Relaxed crystal structures

Mg3CrS4 (Pm-3m), relaxed in r2SCAN:
{"group": "Pm-3m", "cell": {"a": 5.169}, "sites": [["Mg", "3c", 0, 0.5, 0.5], ["Cr", "1a", 0, 0, 0], ["S", "1b", 0.5, 0.5, 0.5], ["S", "3d", 0.5, 0, 0]]}
